Relaxed structures: I41/amd ScVO4(100) on P3121 Te(10-10)

2 cells of ScVO4(100) on 3 of Te(10-10), with [001] along [0001]; the film is strained by −1.1% and −2.7% in the plane and +1.6% along its normal. The learned potential PET-MAD placed the film on the substrate, for up to three pairs of terminations. DFT then relaxed up to 6 Å on each side of the interface, with the rest of the substrate held and the rest of the film rigid, and the same atoms of each slab alone.

The interface (96 O, 24 Sc, 54 Te and 24 V atoms), relaxed in r2SCAN+rVV10:
198
Lattice="0 5.9503 0 -13.3997 0 0 0 0 57.6" pbc="T T F"
Te -10.651 5.838 7.236
Te -6.184 5.838 7.236
Te -1.718 5.838 7.236
Te -12.331 1.902 8.149
Te -7.864 1.902 8.149
Te -3.398 1.902 8.149
Te -10.583 3.876 9.261
Te -6.116 3.876 9.261
Te -1.65 3.876 9.261
Te -12.827 5.936 11.156
Te -8.36 5.936 11.156
Te -3.894 5.936 11.156
Te -10.118 1.983 12.17
Te -5.651 1.983 12.17
Te -1.185 1.983 12.17
Te -12.807 3.967 13.196
Te -8.341 3.967 13.196
Te -3.874 3.967 13.196
Te -10.574 0 15.012
Te -6.107 0 15.012
Te -1.641 0 15.012
Te -12.351 1.983 16.038
Te -7.885 1.983 16.038
Te -3.418 1.983 16.038
Te -10.574 3.967 17.064
Te -6.107 3.967 17.064
Te -1.641 3.967 17.064
Te -12.807 0 18.88
Te -8.341 0 18.88
Te -3.874 0 18.88
Te -10.118 1.983 19.906
Te -5.651 1.983 19.906
Te -1.185 1.983 19.906
Te -12.807 3.967 20.932
Te -8.341 3.967 20.932
Te -3.874 3.967 20.932
Te -10.574 0 22.748
Te -6.107 0 22.748
Te -1.641 0 22.748
Te -12.351 1.983 23.774
Te -7.885 1.983 23.774
Te -3.418 1.983 23.774
Te -10.583 3.966 24.796
Te -6.115 3.969 24.805
Te -1.657 3.974 24.801
Te -8.355 0.087 26.551
Te -12.891 0.063 26.674
Te -3.978 0.059 26.669
Te -10.121 2.018 27.614
Te -1.299 2.026 27.637
Te -5.785 2.014 27.651
Te -8.456 4.05 28.576
Te -3.99 3.971 28.612
Te -13.021 4.029 28.666
O -7.646 0.682 30.667
O -0.909 0.679 30.71
O -11.001 1.685 30.714
O -4.259 1.669 30.677
V -7.623 1.861 31.846
O -6.351 3.026 31.782
O -2.209 3.028 31.802
V -10.981 0.495 31.881
V -4.278 0.505 31.869
V -0.937 1.863 31.881
O -13.044 2.998 31.889
O -8.917 2.996 31.861
O -12.255 5.287 31.863
O -9.698 5.296 31.852
O -5.567 5.316 31.855
O -2.993 5.313 31.87
Sc -4.282 3.442 32.007
Sc -7.629 4.883 32.011
Sc -0.928 4.879 32.011
Sc -10.978 3.423 32.05
O -7.603 0.896 33.252
O -0.953 0.896 33.283
O -10.977 1.466 33.284
O -4.289 1.498 33.258
O -10.976 3.804 34.077
O -4.284 3.818 34.061
O -7.63 4.512 34.058
O -0.931 4.505 34.062
O -12.283 0.013 35.389
O -9.679 0.025 35.379
O -5.584 0.018 35.384
O -2.986 0.027 35.37
Sc -7.628 0.481 35.35
Sc -0.935 0.472 35.363
Sc -10.98 1.898 35.366
Sc -4.28 1.897 35.355
O -8.925 2.346 35.369
O -2.232 2.349 35.379
O -13.028 2.354 35.389
O -6.327 2.36 35.383
V -7.632 3.437 35.374
V -0.933 3.432 35.377
V -10.976 4.892 35.383
V -4.281 4.889 35.377
O -10.956 3.842 36.697
O -4.256 3.842 36.697
O -7.655 4.481 36.694
O -0.955 4.481 36.694
O -7.616 0.859 37.473
O -0.916 0.859 37.473
O -10.996 1.509 37.474
O -4.296 1.509 37.474
V -10.973 0.463 38.805
V -4.274 0.463 38.805
V -7.637 1.906 38.803
V -0.937 1.906 38.803
O -13.044 2.994 38.799
O -8.938 2.998 38.806
O -6.344 2.994 38.799
O -2.238 2.998 38.806
Sc -10.983 3.442 38.805
Sc -4.283 3.442 38.805
Sc -7.626 4.875 38.805
Sc -0.926 4.875 38.805
O -12.268 5.326 38.802
O -9.672 5.321 38.81
O -5.568 5.326 38.802
O -2.972 5.321 38.81
O -7.606 0.866 40.138
O -0.906 0.866 40.138
O -11.005 1.506 40.136
O -4.305 1.506 40.136
O -10.966 3.834 40.915
O -4.266 3.834 40.915
O -7.646 4.484 40.915
O -0.946 4.484 40.915
O -12.288 0.023 42.248
O -9.694 0.019 42.24
O -5.588 0.023 42.248
O -2.994 0.019 42.24
Sc -7.633 0.467 42.246
Sc -0.933 0.467 42.246
Sc -10.976 1.899 42.247
Sc -4.276 1.899 42.247
O -8.918 2.351 42.243
O -2.218 2.351 42.243
V -7.624 3.438 42.246
V -0.924 3.438 42.246
V -10.987 4.881 42.245
V -4.287 4.881 42.245
O -13.022 2.346 42.251
O -6.322 2.346 42.251
O -10.956 3.842 43.579
O -4.256 3.842 43.579
O -7.655 4.481 43.577
O -0.955 4.481 43.577
O -7.616 0.859 44.356
O -0.916 0.859 44.356
O -10.996 1.509 44.357
O -4.296 1.509 44.357
V -10.982 0.458 45.672
V -4.283 0.458 45.672
V -7.629 1.912 45.669
V -0.929 1.912 45.669
O -13.034 2.998 45.669
O -8.931 2.991 45.67
O -6.334 2.998 45.669
O -2.231 2.991 45.67
Sc -10.981 3.454 45.7
Sc -4.281 3.454 45.7
Sc -7.63 4.867 45.697
Sc -0.931 4.867 45.697
O -12.277 5.322 45.673
O -9.68 5.33 45.674
O -5.577 5.322 45.673
O -2.98 5.33 45.674
O -7.627 0.841 46.987
O -0.927 0.841 46.987
O -10.985 1.532 46.987
O -4.285 1.532 46.987
O -10.984 3.864 47.793
O -4.284 3.864 47.793
O -7.632 4.457 47.793
O -0.932 4.457 47.793
Sc -7.631 0.437 49.016
Sc -0.931 0.437 49.016
Sc -10.981 1.925 49.019
Sc -4.282 1.925 49.019
O -12.26 0.045 49.249
O -9.704 0.043 49.241
O -5.56 0.045 49.249
O -3.004 0.043 49.241
O -13.053 2.326 49.243
O -8.911 2.322 49.242
O -6.353 2.326 49.243
O -2.211 2.322 49.242
V -7.634 3.473 49.199
V -0.934 3.473 49.199
V -10.982 4.843 49.201
V -4.283 4.843 49.201
O -10.977 3.648 50.356
O -4.277 3.648 50.356
O -7.632 4.667 50.354
O -0.932 4.667 50.354

The strained slab of I41/amd ScVO4(100) alone (96 O, 24 Sc and 24 V atoms), relaxed in r2SCAN+rVV10:
144
Lattice="0 5.9503 0 -13.3997 0 0 0 0 33.6" pbc="T T F"
O -7.635 0.672 6.967
O -0.935 0.672 6.967
O -10.98 1.691 6.968
O -4.279 1.691 6.968
V -10.982 0.5 8.125
V -4.282 0.5 8.125
V -7.631 1.864 8.124
V -0.931 1.864 8.124
O -13.053 3.021 8.092
O -8.912 3.018 8.101
O -6.354 3.022 8.092
O -2.212 3.018 8.101
O -12.26 5.295 8.095
O -9.702 5.295 8.102
O -5.56 5.295 8.096
O -3.002 5.295 8.102
Sc -10.982 3.42 8.303
Sc -4.282 3.42 8.303
Sc -7.631 4.894 8.301
Sc -0.931 4.893 8.301
O -7.625 0.896 9.535
O -0.925 0.895 9.535
O -10.988 1.471 9.535
O -4.288 1.471 9.535
O -10.984 3.805 10.342
O -4.284 3.805 10.342
O -7.63 4.511 10.341
O -0.93 4.511 10.341
O -9.683 0.021 11.645
O -2.984 0.022 11.645
Sc -7.632 0.475 11.623
Sc -0.932 0.475 11.623
Sc -10.982 1.89 11.623
Sc -4.282 1.89 11.623
O -8.931 2.345 11.646
O -2.231 2.345 11.646
O -12.285 0.012 11.66
O -5.585 0.013 11.66
O -13.029 2.354 11.661
O -6.329 2.354 11.661
V -7.634 3.431 11.652
V -0.934 3.431 11.652
V -10.98 4.886 11.653
V -4.28 4.886 11.653
O -10.957 3.839 12.971
O -4.257 3.839 12.971
O -7.657 4.479 12.969
O -0.957 4.479 12.969
O -7.618 0.857 13.748
O -0.918 0.857 13.748
O -10.997 1.506 13.748
O -4.297 1.506 13.748
V -10.975 0.461 15.079
V -4.275 0.461 15.079
V -7.639 1.903 15.077
V -0.939 1.903 15.077
O -13.045 2.992 15.073
O -8.939 2.996 15.081
O -6.345 2.992 15.073
O -2.239 2.996 15.081
Sc -10.984 3.44 15.079
Sc -4.284 3.44 15.079
Sc -7.628 4.872 15.079
Sc -0.928 4.872 15.079
O -12.269 5.324 15.076
O -9.673 5.319 15.084
O -5.569 5.324 15.076
O -2.974 5.319 15.084
O -7.607 0.864 16.412
O -0.907 0.864 16.412
O -11.007 1.504 16.41
O -4.307 1.504 16.41
O -10.968 3.832 17.189
O -4.268 3.832 17.189
O -7.647 4.482 17.19
O -0.947 4.482 17.19
O -12.289 0.021 18.522
O -9.695 0.016 18.515
O -5.589 0.021 18.522
O -2.995 0.016 18.515
Sc -7.634 0.465 18.52
Sc -0.934 0.465 18.52
Sc -10.978 1.897 18.521
Sc -4.278 1.897 18.521
O -13.023 2.344 18.526
O -8.919 2.349 18.517
O -6.324 2.344 18.526
O -2.22 2.349 18.517
V -7.625 3.436 18.52
V -0.925 3.436 18.52
V -10.989 4.879 18.519
V -4.289 4.879 18.519
O -10.957 3.839 19.854
O -4.257 3.839 19.854
O -7.657 4.479 19.851
O -0.957 4.479 19.851
O -7.618 0.857 20.63
O -0.918 0.857 20.63
O -10.997 1.506 20.631
O -4.297 1.506 20.631
V -10.984 0.456 21.946
V -4.284 0.456 21.946
V -7.631 1.91 21.943
V -0.931 1.91 21.943
O -13.035 2.996 21.943
O -8.932 2.989 21.944
O -6.335 2.996 21.943
O -2.232 2.989 21.944
O -12.279 5.319 21.947
O -9.682 5.328 21.948
O -5.579 5.319 21.947
O -2.982 5.328 21.948
Sc -10.982 3.452 21.974
Sc -4.283 3.452 21.974
Sc -7.632 4.864 21.971
Sc -0.932 4.864 21.971
O -7.628 0.839 23.261
O -0.928 0.839 23.261
O -10.986 1.53 23.262
O -4.287 1.53 23.262
O -10.986 3.861 24.068
O -4.286 3.861 24.068
O -7.634 4.455 24.067
O -0.934 4.455 24.067
Sc -7.632 0.434 25.291
Sc -0.932 0.434 25.291
Sc -10.983 1.922 25.293
Sc -4.283 1.922 25.293
O -12.262 0.043 25.524
O -9.705 0.04 25.515
O -5.562 0.043 25.524
O -3.005 0.04 25.515
O -13.055 2.324 25.517
O -8.913 2.32 25.517
O -6.355 2.324 25.517
O -2.213 2.32 25.517
V -7.635 3.47 25.473
V -0.935 3.47 25.473
V -10.984 4.841 25.476
V -4.284 4.841 25.476
O -10.979 3.646 26.63
O -4.279 3.646 26.63
O -7.633 4.664 26.628
O -0.934 4.664 26.628
